Relaxed structures from a DFT study of an adatom of Co on free-standing monolayer h-BN

They can include metastable forms and reference structures, such as a clean host or a free molecule. Learned potentials proposed many of the starting structures, and made any amorphous part.

A slab (B81CoN81, charge -1, net moment 2 μB), relaxed in r2SCAN+rVV10:
163
Lattice="22.4948 0 0 -11.2474 19.4811 0 0 0 16" pbc="T T F"
B 9.995 -0.002 6.699
B 12.497 -0.001 6.693
B 14.999 -0.002 6.712
N 7.498 1.442 6.719
N 9.997 1.442 6.697
N 12.497 1.442 6.694
N 14.997 1.442 6.712
N 17.496 1.443 6.744
B 3.744 2.161 6.747
B 6.243 2.161 6.727
B 8.744 2.162 6.704
B 11.246 2.163 6.694
B 13.748 2.163 6.701
B 16.25 2.162 6.724
N -1.25 3.61 6.738
N 1.25 3.612 6.732
N 3.749 3.61 6.722
N 6.248 3.608 6.708
N 8.747 3.607 6.696
N 11.247 3.607 6.692
N 13.747 3.607 6.699
N 16.247 3.607 6.714
N 18.746 3.608 6.731
B -2.497 4.328 6.726
B 0.001 4.328 6.725
B 2.498 4.328 6.717
B 4.996 4.327 6.707
B 7.495 4.328 6.697
B 9.996 4.329 6.693
B 12.497 4.329 6.695
B 14.998 4.329 6.704
B 17.499 4.328 6.716
N -2.499 5.773 6.704
N 0 5.775 6.702
N 2.499 5.775 6.695
N 4.998 5.773 6.69
N 7.498 5.772 6.688
N 9.997 5.772 6.692
N 12.497 5.772 6.696
N 14.997 5.772 6.699
N 17.496 5.772 6.702
B -3.748 6.493 6.698
B -1.249 6.493 6.695
B 1.25 6.493 6.69
B 3.748 6.493 6.686
B 6.247 6.493 6.686
B 8.747 6.494 6.691
B 11.247 6.495 6.697
B 13.747 6.495 6.7
B 16.247 6.494 6.7
N -3.749 7.937 6.688
N -1.249 7.938 6.679
N 1.25 7.938 6.673
N 3.749 7.938 6.673
N 6.248 7.937 6.679
N 8.747 7.937 6.693
N 11.247 7.937 6.705
N 13.747 7.937 6.707
N 16.247 7.937 6.698
B -4.998 8.659 6.695
B -2.499 8.658 6.682
B 0 8.658 6.672
B 2.499 8.658 6.669
B 4.998 8.658 6.674
B 7.498 8.659 6.688
B 9.997 8.661 6.706
B 12.497 8.662 6.715
B 14.997 8.661 6.708
N -4.998 10.101 6.698
N -2.498 10.101 6.678
N 0 10.101 6.665
N 2.499 10.101 6.662
N 4.998 10.101 6.672
N 7.497 10.101 6.693
N 9.997 10.102 6.718
N 12.497 10.102 6.733
N 14.997 10.101 6.72
B -6.249 10.826 6.716
B -3.749 10.824 6.691
B -1.25 10.823 6.672
B 1.25 10.823 6.663
B 3.749 10.823 6.667
B 6.248 10.824 6.686
B 8.748 10.826 6.713
B 11.248 10.829 6.739
B 13.746 10.829 6.739
N -6.246 12.264 6.728
N -3.747 12.264 6.698
N -1.249 12.265 6.673
N 1.25 12.265 6.662
N 3.748 12.265 6.669
N 6.246 12.265 6.693
N 8.745 12.264 6.724
B -4.999 12.989 6.719
B -2.5 12.987 6.689
B 0 12.987 6.67
B 2.499 12.987 6.668
B 4.999 12.987 6.685
B 7.499 12.989 6.715
N -4.995 14.428 6.726
N -2.497 14.429 6.695
N 0.001 14.429 6.674
N 2.499 14.429 6.673
N 4.997 14.429 6.694
N 7.495 14.428 6.726
B -3.751 15.151 6.715
B -1.251 15.151 6.687
B 1.25 15.151 6.676
B 3.75 15.151 6.688
B 6.25 15.151 6.717
N -3.747 16.593 6.721
N -1.249 16.594 6.691
N 1.25 16.594 6.682
N 3.748 16.594 6.697
N 6.246 16.593 6.729
B -5.004 17.314 6.746
B -2.502 17.315 6.708
B -0.001 17.315 6.688
B 2.5 17.315 6.692
B 5.001 17.315 6.718
N -2.499 18.759 6.709
N 0 18.759 6.69
N 2.499 18.759 6.697
N 4.999 18.759 6.726
B -3.755 19.478 6.727
B 6.254 19.478 6.748
N -0.001 1.448 6.773
N 2.5 1.448 6.763
N 4.998 1.443 6.751
N 19.996 1.444 6.774
B -1.245 2.161 6.764
B 1.249 2.162 6.761
B 18.751 2.161 6.752
N 11.246 12.266 6.761
N 13.748 12.266 6.762
B -7.499 12.993 6.753
B 9.998 12.993 6.752
B 12.497 12.999 6.789
N -7.494 14.427 6.764
N 9.993 14.427 6.764
N 12.497 14.43 6.83
B -8.746 15.163 6.828
B -6.251 15.153 6.754
B 8.75 15.153 6.757
B 11.246 15.163 6.828
N -6.244 16.592 6.759
N 8.743 16.593 6.768
B -7.507 17.309 6.825
B 7.503 17.314 6.758
B 10.007 17.309 6.833
N -7.498 18.76 6.825
N -4.999 18.759 6.751
N 7.498 18.759 6.77
N 9.997 18.76 6.839
B -11.237 19.476 6.835
B -8.759 19.476 6.826
B -6.259 19.475 6.78
B 8.758 19.475 6.8
N -8.734 16.587 6.877
N 11.234 16.587 6.878
N -9.998 18.775 6.878
B -9.997 17.316 7.187
Co -9.989 17.312 9.338

A slab (B81CoN81, charge -2, net moment 3 μB), relaxed in r2SCAN+rVV10:
163
Lattice="22.4948 0 0 -11.2474 19.4811 0 0 0 16" pbc="T T F"
B 9.995 -0.002 6.699
B 12.497 -0.001 6.693
B 14.999 -0.002 6.701
N 0 1.448 6.749
N 2.5 1.448 6.748
N 4.998 1.443 6.743
N 7.498 1.442 6.717
N 9.997 1.442 6.699
N 12.497 1.442 6.694
N 14.997 1.442 6.701
N 17.497 1.442 6.72
N 19.996 1.443 6.745
B -1.245 2.161 6.737
B 1.25 2.162 6.741
B 3.745 2.161 6.735
B 6.243 2.161 6.723
B 8.745 2.162 6.706
B 11.246 2.163 6.696
B 13.748 2.163 6.697
B 16.249 2.162 6.707
B 18.751 2.161 6.725
N -1.25 3.61 6.711
N 1.25 3.611 6.712
N 3.749 3.61 6.71
N 6.248 3.608 6.707
N 8.747 3.607 6.7
N 11.247 3.607 6.695
N 13.747 3.607 6.696
N 16.247 3.607 6.701
N 18.746 3.608 6.708
B -2.497 4.328 6.704
B 0.001 4.328 6.705
B 2.498 4.328 6.704
B 4.996 4.328 6.703
B 7.496 4.328 6.7
B 9.996 4.328 6.696
B 12.497 4.329 6.695
B 14.998 4.328 6.697
B 17.498 4.328 6.701
N -2.499 5.773 6.691
N 0 5.774 6.689
N 2.499 5.774 6.689
N 4.999 5.773 6.691
N 7.498 5.772 6.693
N 9.997 5.772 6.694
N 12.497 5.772 6.696
N 14.997 5.772 6.694
N 17.496 5.772 6.693
B -3.748 6.493 6.69
B -1.249 6.493 6.687
B 1.25 6.493 6.685
B 3.748 6.493 6.687
B 6.247 6.493 6.69
B 8.747 6.494 6.693
B 11.247 6.495 6.697
B 13.747 6.495 6.697
B 16.247 6.494 6.693
N -3.749 7.937 6.685
N -1.249 7.937 6.679
N 1.25 7.938 6.677
N 3.749 7.937 6.679
N 6.248 7.937 6.685
N 8.748 7.937 6.693
N 11.247 7.937 6.7
N 13.747 7.937 6.7
N 16.247 7.937 6.692
B -4.998 8.659 6.689
B -2.499 8.658 6.681
B 0 8.658 6.676
B 2.499 8.658 6.677
B 4.998 8.658 6.681
B 7.498 8.659 6.69
B 9.998 8.661 6.701
B 12.497 8.662 6.707
B 14.997 8.661 6.7
N -4.998 10.101 6.69
N -2.498 10.101 6.678
N 0 10.101 6.673
N 2.499 10.101 6.673
N 4.998 10.101 6.68
N 7.497 10.101 6.692
N 9.997 10.101 6.708
N 12.497 10.102 6.719
N 14.997 10.101 6.706
B -6.249 10.825 6.702
B -3.749 10.823 6.685
B -1.25 10.823 6.676
B 1.25 10.823 6.673
B 3.749 10.823 6.677
B 6.248 10.823 6.687
B 8.748 10.825 6.705
B 11.248 10.829 6.724
B 13.747 10.829 6.723
N -6.246 12.264 6.709
N -3.747 12.264 6.688
N -1.249 12.265 6.676
N 1.25 12.265 6.673
N 3.748 12.265 6.678
N 6.246 12.264 6.69
N 8.746 12.264 6.712
N 11.247 12.266 6.745
N 13.748 12.266 6.743
B -7.499 12.992 6.735
B -4.999 12.989 6.702
B -2.5 12.987 6.684
B 0 12.987 6.676
B 2.499 12.987 6.677
B 4.999 12.987 6.686
B 7.499 12.989 6.706
B 9.998 12.992 6.737
N -7.494 14.427 6.746
N -4.995 14.428 6.709
N -2.497 14.429 6.687
N 0.001 14.429 6.678
N 2.499 14.429 6.679
N 4.997 14.429 6.69
N 7.495 14.428 6.713
B -6.251 15.153 6.738
B -3.751 15.151 6.702
B -1.25 15.151 6.685
B 1.25 15.151 6.681
B 3.75 15.151 6.687
B 6.25 15.151 6.706
B 8.75 15.153 6.742
N -6.244 16.593 6.745
N -3.747 16.593 6.708
N -1.249 16.594 6.69
N 1.25 16.594 6.684
N 3.748 16.594 6.692
N 6.246 16.593 6.712
B -5.004 17.314 6.733
B -2.502 17.315 6.702
B -0.001 17.315 6.689
B 2.5 17.315 6.69
B 5.001 17.315 6.705
B 7.503 17.314 6.738
N -4.999 18.759 6.741
N -2.499 18.759 6.705
N 0 18.759 6.692
N 2.499 18.759 6.693
N 4.999 18.759 6.708
N 7.498 18.759 6.745
B -3.755 19.478 6.722
B 6.254 19.478 6.725
B 12.497 12.999 6.773
N 9.993 14.427 6.75
N 12.497 14.43 6.816
B -8.746 15.163 6.813
B 11.246 15.163 6.817
N 8.743 16.592 6.751
B -7.507 17.309 6.812
B 10.007 17.309 6.817
N -7.498 18.76 6.814
N 9.997 18.76 6.818
B -11.237 19.477 6.816
B -8.759 19.477 6.815
B -6.259 19.475 6.771
B 8.758 19.475 6.774
N -8.734 16.587 6.862
N 11.234 16.587 6.867
N -9.998 18.775 6.866
B -9.997 17.316 7.171
Co -9.977 17.311 9.327

A slab (B81CoN81, charge -2, net moment 1 μB), relaxed in HSE06:
163
Lattice="22.4557 0 0 -11.2278 19.4472 0 0 0 16" pbc="T T F"
N 7.484 1.44 6.64
N 9.98 1.44 6.606
N 12.475 1.44 6.599
N 14.971 1.44 6.616
B 8.729 2.158 6.617
B 11.227 2.159 6.6
B 13.724 2.159 6.605
B 16.222 2.158 6.63
N 3.742 3.603 6.645
N 6.237 3.601 6.625
N 8.732 3.601 6.605
N 11.228 3.601 6.595
N 13.723 3.601 6.601
N 16.219 3.601 6.619
N 18.714 3.601 6.64
B -2.492 4.32 6.638
B 0.001 4.321 6.643
B 2.494 4.321 6.638
B 4.987 4.32 6.625
B 7.482 4.32 6.609
B 9.978 4.321 6.598
B 12.475 4.321 6.598
B 14.972 4.321 6.608
B 17.469 4.32 6.624
N -2.495 5.763 6.616
N 0 5.764 6.616
N 2.495 5.764 6.611
N 4.99 5.763 6.604
N 7.485 5.762 6.597
N 9.98 5.762 6.595
N 12.475 5.762 6.598
N 14.971 5.762 6.604
N 17.466 5.762 6.611
B -3.74 6.482 6.609
B -1.246 6.483 6.609
B 1.247 6.483 6.606
B 3.741 6.483 6.601
B 6.235 6.482 6.597
B 8.731 6.483 6.597
B 11.227 6.484 6.601
B 13.724 6.484 6.605
B 16.22 6.483 6.608
N -3.742 7.923 6.602
N -1.247 7.923 6.596
N 1.248 7.924 6.592
N 3.742 7.923 6.59
N 6.237 7.923 6.592
N 8.732 7.923 6.599
N 11.228 7.923 6.61
N 13.723 7.923 6.614
N 16.218 7.923 6.608
B -4.989 8.645 6.607
B -2.494 8.644 6.597
B 0.001 8.644 6.59
B 2.494 8.644 6.588
B 4.989 8.644 6.59
B 7.484 8.645 6.599
B 9.98 8.646 6.614
B 12.475 8.647 6.624
B 14.971 8.646 6.619
N -4.989 10.083 6.612
N -2.494 10.083 6.595
N 0 10.084 6.585
N 2.495 10.084 6.584
N 4.989 10.083 6.59
N 7.484 10.083 6.607
N 9.98 10.084 6.631
N 12.475 10.084 6.648
N 14.971 10.084 6.634
B -6.237 10.807 6.633
B -3.741 10.805 6.606
B -1.247 10.804 6.59
B 1.248 10.804 6.583
B 3.742 10.804 6.587
B 6.237 10.805 6.603
B 8.732 10.807 6.63
N -6.236 12.244 6.649
N -3.741 12.243 6.613
N -1.247 12.244 6.591
N 1.248 12.244 6.584
N 3.742 12.244 6.591
N 6.236 12.243 6.612
N 8.731 12.244 6.649
B -4.99 12.966 6.639
B -2.495 12.964 6.604
B 0 12.964 6.588
B 2.495 12.964 6.588
B 4.99 12.964 6.606
B 7.485 12.966 6.641
N -2.493 14.404 6.61
N 0.001 14.404 6.591
N 2.495 14.404 6.593
N 4.988 14.404 6.614
B -3.744 15.124 6.636
B -1.248 15.124 6.602
B 1.248 15.124 6.592
B 3.743 15.124 6.606
B 6.239 15.124 6.643
N -3.741 16.565 6.644
N -1.247 16.565 6.605
N 1.248 16.565 6.595
N 3.742 16.565 6.612
B -2.498 17.284 6.626
B -0.001 17.284 6.6
B 2.496 17.284 6.604
B 4.993 17.284 6.635
N -2.496 18.726 6.626
N 0 18.726 6.6
N 2.495 18.726 6.605
N 4.991 18.726 6.637
B -1.25 19.445 6.611
B 1.248 19.445 6.601
B 3.745 19.445 6.62
N 0 1.444 6.724
N 2.495 1.444 6.72
N 4.989 1.44 6.691
N 17.466 1.44 6.655
N 19.961 1.44 6.704
B -1.242 2.157 6.696
B 1.248 2.158 6.705
B 3.737 2.157 6.687
B 6.232 2.157 6.653
B 18.719 2.157 6.668
N -1.247 3.603 6.654
N 1.247 3.605 6.657
B 11.228 10.811 6.66
B 13.723 10.811 6.661
N 11.227 12.245 6.697
N 13.724 12.245 6.697
B -7.485 12.971 6.691
B 9.98 12.971 6.692
B 12.475 12.977 6.741
N -7.482 14.403 6.72
N -4.987 14.403 6.653
N 7.482 14.403 6.658
N 9.977 14.403 6.723
B -6.24 15.127 6.702
B 8.735 15.127 6.707
N -6.234 16.564 6.718
N 6.236 16.565 6.653
N 8.729 16.564 6.725
B -4.996 17.283 6.686
B 7.491 17.283 6.696
N -4.99 18.726 6.691
N 7.485 18.726 6.703
B -6.248 19.441 6.735
B -3.749 19.443 6.653
B 6.244 19.443 6.666
B 8.743 19.441 6.746
N 12.475 14.404 6.811
B -8.731 15.138 6.814
B 11.226 15.138 6.815
B -7.495 17.278 6.811
B 9.99 17.278 6.817
N -7.485 18.727 6.807
N 9.98 18.727 6.815
B -11.216 19.442 6.817
B -8.744 19.442 6.812
N -8.719 16.558 6.893
N 11.215 16.558 6.895
N -9.98 18.742 6.894
B -9.98 17.286 7.219
Co -9.981 17.289 9.417

A slab (B81CoN81, charge +1, net moment 2 μB), relaxed in HSE06:
163
Lattice="22.4557 0 0 -11.2278 19.4472 0 0 0 16" pbc="T T F"
B 0 0.034 7.147
B 5.003 0.005 7.147
B 7.492 0.003 7.13
B 9.982 0.002 7.124
B 12.473 0.002 7.122
B 14.964 0.003 7.123
B 17.453 0.006 7.138
N 4.993 1.442 7.15
N 7.487 1.442 7.133
N 9.981 1.441 7.126
N 12.475 1.441 7.124
N 14.969 1.442 7.127
N 17.463 1.442 7.14
N 0 1.451 7.124
B -1.256 2.176 7.129
B 1.255 2.175 7.132
B 3.754 2.169 7.148
B 6.245 2.165 7.138
B 8.736 2.163 7.129
B 11.228 2.162 7.125
B 13.719 2.163 7.125
B 16.21 2.165 7.131
B 18.702 2.169 7.14
N -1.249 3.604 7.12
N 1.249 3.604 7.122
N 3.745 3.602 7.135
N 6.24 3.602 7.134
N 8.734 3.602 7.13
N 11.228 3.602 7.126
N 13.722 3.602 7.126
N 16.216 3.602 7.128
N 18.711 3.603 7.129
B -2.501 4.328 7.123
B 0 4.329 7.116
B 2.501 4.328 7.126
B 4.996 4.325 7.131
B 7.489 4.323 7.13
B 9.982 4.322 7.127
B 12.474 4.322 7.126
B 14.967 4.323 7.126
B 17.46 4.326 7.126
N -2.496 5.763 7.121
N 0 5.762 7.115
N 2.496 5.763 7.123
N 4.992 5.762 7.127
N 7.486 5.762 7.128
N 9.981 5.762 7.127
N 12.475 5.762 7.126
N 14.969 5.762 7.125
N 17.464 5.763 7.124
B -3.746 6.485 7.122
B -1.249 6.486 7.117
B 1.249 6.485 7.118
B 3.746 6.485 7.123
B 6.24 6.483 7.126
B 8.734 6.481 7.126
B 11.228 6.481 7.126
B 13.721 6.481 7.125
B 16.215 6.483 7.124
N -3.743 7.923 7.121
N -1.248 7.923 7.119
N 1.248 7.923 7.119
N 3.743 7.923 7.122
N 6.238 7.922 7.124
N 8.733 7.922 7.126
N 11.228 7.922 7.127
N 13.723 7.922 7.126
N 16.217 7.922 7.124
B -4.991 8.642 7.122
B -2.496 8.644 7.12
B 0 8.644 7.118
B 2.496 8.644 7.12
B 4.991 8.642 7.121
B 7.486 8.64 7.124
B 9.981 8.639 7.126
B 12.475 8.639 7.127
B 14.97 8.64 7.124
N -4.99 10.083 7.121
N -2.495 10.083 7.12
N 0 10.083 7.119
N 2.496 10.083 7.119
N 4.991 10.083 7.12
N 7.486 10.082 7.122
N 9.981 10.081 7.128
N 12.475 10.081 7.128
N 14.97 10.082 7.124
B -6.237 10.8 7.121
B -3.742 10.803 7.12
B -1.247 10.804 7.119
B 1.248 10.804 7.118
B 3.742 10.803 7.118
B 6.237 10.8 7.119
B 8.732 10.797 7.124
B 11.228 10.795 7.131
B 13.724 10.797 7.126
N -6.237 12.243 7.12
N -3.743 12.244 7.118
N -1.248 12.245 7.119
N 1.248 12.245 7.118
N 3.743 12.244 7.116
N 6.238 12.243 7.117
N 8.733 12.242 7.126
N 11.228 12.241 7.139
N 13.723 12.242 7.128
B -7.482 12.956 7.122
B -4.988 12.962 7.117
B -2.494 12.964 7.118
B 0 12.965 7.118
B 2.494 12.964 7.116
B 4.988 12.962 7.114
B 7.482 12.957 7.119
B 9.979 12.951 7.136
B 12.477 12.951 7.138
N -7.484 14.402 7.119
N -4.99 14.405 7.114
N -2.495 14.406 7.118
N 0 14.406 7.118
N 2.495 14.406 7.115
N 4.99 14.405 7.111
N 7.484 14.402 7.116
B -8.724 15.111 7.127
B -6.232 15.122 7.115
B -3.739 15.125 7.117
B -1.246 15.126 7.118
B 1.247 15.126 7.117
B 3.739 15.125 7.113
B 6.232 15.122 7.111
B 8.724 15.111 7.123
N -8.723 16.56 7.122
N -6.235 16.566 7.121
N -3.741 16.567 7.121
N -1.247 16.567 7.12
N 1.247 16.567 7.118
N 3.741 16.567 7.116
N 6.235 16.567 7.116
N 8.724 16.561 7.116
B -9.951 17.269 7.145
B -7.469 17.286 7.13
B -4.982 17.288 7.125
B -2.491 17.288 7.122
B 0 17.288 7.12
B 2.492 17.288 7.118
B 4.982 17.288 7.119
B 7.469 17.286 7.124
B 9.951 17.27 7.142
N -4.988 18.728 7.134
N -2.494 18.728 7.125
N 0 18.728 7.122
N 2.494 18.728 7.12
N 4.988 18.728 7.126
B 2.521 0.015 7.185
B 19.935 0.015 7.18
N 2.497 1.442 7.162
N 19.958 1.442 7.157
N 9.98 14.402 7.151
N 12.476 14.402 7.154
B 11.228 15.095 7.178
N 11.228 16.567 7.22
N -9.981 18.726 7.224
N -7.483 18.728 7.161
N 7.483 18.728 7.153
N 9.981 18.726 7.222
Co 11.23 18.004 8.889

A slab (B81CoN81, net moment 3 μB), relaxed in HSE06:
163
Lattice="22.4557 0 0 -11.2278 19.4472 0 0 0 16" pbc="T T F"
B 4.99 0.004 0.046
B 7.484 0.002 0.034
B 9.978 0.002 0.028
B 12.472 0.002 0.026
B 14.967 0.002 0.029
B 17.461 0.002 0.037
N 2.492 1.445 0.043
N 4.988 1.443 0.035
N 7.483 1.443 0.028
N 9.977 1.442 0.025
N 12.472 1.442 0.025
N 14.967 1.442 0.028
N 17.462 1.442 0.035
N 19.957 1.443 0.045
B 1.244 2.164 0.044
B 3.74 2.164 0.035
B 6.236 2.163 0.029
B 8.73 2.163 0.025
B 11.225 2.163 0.024
B 13.72 2.162 0.026
B 16.214 2.162 0.031
B 18.709 2.163 0.038
B 21.203 2.164 0.044
N -1.251 3.604 0.036
N 1.244 3.604 0.034
N 3.74 3.604 0.027
N 6.235 3.603 0.023
N 8.73 3.603 0.021
N 11.225 3.603 0.022
N 13.72 3.603 0.024
N 16.214 3.603 0.029
N 18.709 3.603 0.033
B -0.004 4.324 0.033
B 2.492 4.324 0.028
B 4.987 4.324 0.023
B 7.482 4.324 0.021
B 9.977 4.323 0.021
B 12.472 4.323 0.023
B 14.967 4.323 0.026
B 17.462 4.323 0.03
B 19.957 4.324 0.033
N -2.499 5.764 0.029
N -0.004 5.764 0.027
N 2.492 5.764 0.024
N 4.987 5.764 0.02
N 7.482 5.764 0.019
N 9.977 5.764 0.019
N 12.472 5.763 0.022
N 14.967 5.763 0.025
N 17.462 5.764 0.028
B -1.251 6.484 0.027
B 1.244 6.484 0.024
B 3.739 6.484 0.021
B 6.235 6.484 0.019
B 8.73 6.484 0.019
B 11.225 6.484 0.021
B 13.72 6.483 0.024
B 16.215 6.484 0.027
B 18.709 6.484 0.028
N -3.746 7.924 0.028
N -1.251 7.925 0.026
N 1.244 7.925 0.022
N 3.739 7.925 0.019
N 6.234 7.924 0.017
N 8.729 7.924 0.018
N 11.224 7.924 0.022
N 13.72 7.924 0.026
N 16.215 7.924 0.028
B -2.499 8.645 0.027
B -0.004 8.645 0.024
B 2.492 8.645 0.02
B 4.987 8.645 0.018
B 7.482 8.644 0.018
B 9.977 8.644 0.021
B 12.472 8.644 0.026
B 14.967 8.644 0.029
B 17.462 8.644 0.029
N -4.993 10.085 0.032
N -2.498 10.085 0.028
N -0.004 10.085 0.024
N 2.491 10.085 0.02
N 4.987 10.085 0.018
N 7.482 10.085 0.019
N 9.977 10.085 0.023
N 12.472 10.084 0.029
N 14.967 10.084 0.033
B -3.746 10.805 0.032
B -1.251 10.805 0.027
B 1.244 10.806 0.023
B 3.739 10.805 0.02
B 6.234 10.805 0.02
B 8.729 10.805 0.022
B 11.224 10.804 0.029
B 13.72 10.804 0.036
B 16.215 10.804 0.036
N -6.24 12.245 0.043
N -3.746 12.246 0.036
N -1.251 12.246 0.029
N 1.244 12.246 0.023
N 3.739 12.246 0.021
N 6.234 12.246 0.022
N 8.729 12.245 0.026
N 11.224 12.245 0.035
N 13.72 12.245 0.044
B -4.993 12.965 0.043
B -2.498 12.966 0.034
B -0.003 12.966 0.027
B 2.491 12.966 0.023
B 4.986 12.966 0.023
B 7.481 12.966 0.026
B 9.976 12.964 0.034
B 12.471 12.963 0.047
N -4.993 14.407 0.049
N -2.498 14.407 0.036
N -0.003 14.407 0.027
N 2.491 14.407 0.024
N 4.986 14.407 0.025
N 7.481 14.406 0.031
N 9.975 14.405 0.041
B -3.745 15.127 0.043
B -1.25 15.127 0.031
B 1.244 15.127 0.026
B 3.739 15.127 0.026
B 6.233 15.127 0.03
B 8.727 15.126 0.041
N -3.745 16.568 0.041
N -1.25 16.568 0.031
N 1.244 16.568 0.026
N 3.739 16.568 0.027
N 6.233 16.568 0.033
N 8.727 16.567 0.047
B -4.99 17.289 0.049
B -2.497 17.288 0.035
B -0.003 17.288 0.028
B 2.492 17.288 0.027
B 4.986 17.288 0.031
B 7.48 17.288 0.042
N -4.992 18.729 0.043
N -2.498 18.729 0.032
N -0.003 18.729 0.027
N 2.492 18.729 0.027
N 4.986 18.729 0.032
N 7.481 18.729 0.044
B 2.494 0.007 0.064
B 19.956 0.002 0.052
B 22.449 0.006 0.069
N -0.004 1.444 0.051
B 14.968 12.963 0.051
N -7.487 14.404 0.064
N 12.471 14.405 0.062
B -6.239 15.126 0.061
B 11.221 15.123 0.062
B 13.721 15.116 0.084
N -8.731 16.565 0.117
N -6.238 16.567 0.062
N 11.217 16.564 0.08
B -7.478 17.292 0.082
B 9.971 17.288 0.066
B 12.464 17.292 0.134
N -9.984 18.736 0.084
N -7.487 18.73 0.06
N 9.976 18.729 0.065
Co -9.431 17.018 2.325

A slab (B81CoN81, net moment 3 μB), relaxed in HSE06:
163
Lattice="22.4557 0 0 -11.2278 19.4472 0 0 0 16" pbc="T T F"
B 0 0.014 7.019
B 2.504 0.005 7.024
B 4.993 0.001 7.042
B 19.951 0.005 7.038
N 0 1.448 7.004
N 2.496 1.442 7.02
N 4.991 1.441 7.042
N 19.959 1.442 7.041
B -1.249 2.165 7.029
B 1.249 2.166 7.017
B 3.745 2.163 7.033
N -1.249 3.604 7.041
N 1.248 3.604 7.027
N 3.743 3.602 7.035
B 0 4.324 7.04
B 2.496 4.324 7.035
B 4.991 4.323 7.044
N 2.495 5.763 7.044
N 4.99 5.763 7.046
B 3.743 6.483 7.048
N 6.238 7.923 7.05
N 7.485 10.083 7.044
N 9.98 10.083 7.05
B 6.237 10.803 7.046
B 8.732 10.803 7.041
N 6.237 12.244 7.041
N 8.732 12.243 7.031
N 11.228 12.243 7.038
B 7.484 12.963 7.031
B 9.98 12.962 7.029
B 12.476 12.962 7.039
N -7.484 14.404 7.041
N 7.484 14.404 7.023
N 9.979 14.404 7.017
N 12.476 14.404 7.024
B -8.73 15.122 7.023
B 6.236 15.125 7.037
B 8.729 15.122 7.013
B 11.228 15.115 7.021
N -8.726 16.562 7.003
N -6.235 16.566 7.042
N 6.235 16.566 7.039
N 8.726 16.563 7.001
N 11.228 16.565 7.011
B -9.969 17.279 7.019
B -7.48 17.286 7.024
B 7.48 17.286 7.027
B 9.968 17.28 7.017
N -9.979 18.728 7.012
N -7.483 18.727 7.027
N 7.483 18.727 7.04
N 9.979 18.728 7.018
B 7.486 0.001 7.07
B 9.981 0 7.092
B 12.475 0 7.098
B 14.969 0.001 7.086
B 17.462 0.001 7.061
N 7.486 1.441 7.067
N 9.98 1.441 7.089
N 12.475 1.441 7.099
N 14.97 1.441 7.092
N 17.464 1.441 7.071
B 6.239 2.162 7.054
B 8.733 2.161 7.077
B 11.228 2.161 7.094
B 13.722 2.161 7.098
B 16.217 2.162 7.086
B 18.711 2.163 7.062
N 6.238 3.602 7.053
N 8.733 3.602 7.073
N 11.228 3.601 7.091
N 13.723 3.602 7.099
N 16.217 3.602 7.092
N 18.712 3.602 7.07
B -2.496 4.324 7.062
B 7.486 4.322 7.061
B 9.98 4.322 7.08
B 12.475 4.322 7.094
B 14.97 4.322 7.097
B 17.464 4.323 7.086
N -2.496 5.763 7.074
N 0 5.763 7.053
N 7.485 5.762 7.058
N 9.98 5.762 7.074
N 12.475 5.762 7.09
N 14.97 5.762 7.098
N 17.465 5.763 7.092
B -3.743 6.483 7.088
B -1.248 6.483 7.07
B 1.248 6.483 7.054
B 6.238 6.483 7.051
B 8.733 6.482 7.063
B 11.228 6.482 7.079
B 13.723 6.482 7.093
B 16.217 6.483 7.097
N -3.743 7.923 7.095
N -1.248 7.923 7.081
N 1.247 7.923 7.064
N 3.743 7.923 7.053
N 8.733 7.923 7.057
N 11.228 7.923 7.071
N 13.723 7.923 7.087
N 16.218 7.923 7.097
B -4.99 8.643 7.097
B -2.495 8.643 7.092
B 0 8.644 7.078
B 2.495 8.644 7.062
B 4.99 8.643 7.051
B 7.485 8.643 7.05
B 9.98 8.642 7.059
B 12.475 8.643 7.075
B 14.97 8.643 7.09
N -4.99 10.084 7.096
N -2.495 10.084 7.098
N 0 10.084 7.086
N 2.495 10.084 7.068
N 4.99 10.084 7.052
N 12.475 10.083 7.064
N 14.97 10.083 7.082
B -6.238 10.803 7.086
B -3.743 10.804 7.097
B -1.248 10.804 7.095
B 1.247 10.804 7.08
B 3.742 10.804 7.061
B 11.228 10.802 7.051
B 13.723 10.803 7.067
N -6.237 12.244 7.076
N -3.742 12.244 7.094
N -1.248 12.245 7.099
N 1.247 12.245 7.086
N 3.742 12.244 7.063
N 13.723 12.243 7.053
B -7.484 12.963 7.057
B -4.99 12.964 7.082
B -2.495 12.965 7.097
B 0 12.965 7.095
B 2.495 12.965 7.077
B 4.989 12.964 7.052
N -4.99 14.405 7.072
N -2.495 14.405 7.095
N 0 14.405 7.098
N 2.495 14.405 7.081
N 4.989 14.405 7.051
B -6.236 15.125 7.052
B -3.742 15.125 7.083
B -1.247 15.126 7.098
B 1.247 15.126 7.092
B 3.742 15.125 7.069
N -3.742 16.566 7.077
N -1.247 16.566 7.097
N 1.247 16.566 7.095
N 3.742 16.566 7.074
B -4.988 17.287 7.059
B -2.494 17.287 7.087
B 0 17.287 7.098
B 2.494 17.287 7.088
B 4.988 17.287 7.061
N -4.989 18.727 7.056
N -2.495 18.727 7.084
N 0 18.727 7.098
N 2.494 18.727 7.093
N 4.989 18.727 7.07
Co 11.251 17.99 8.999
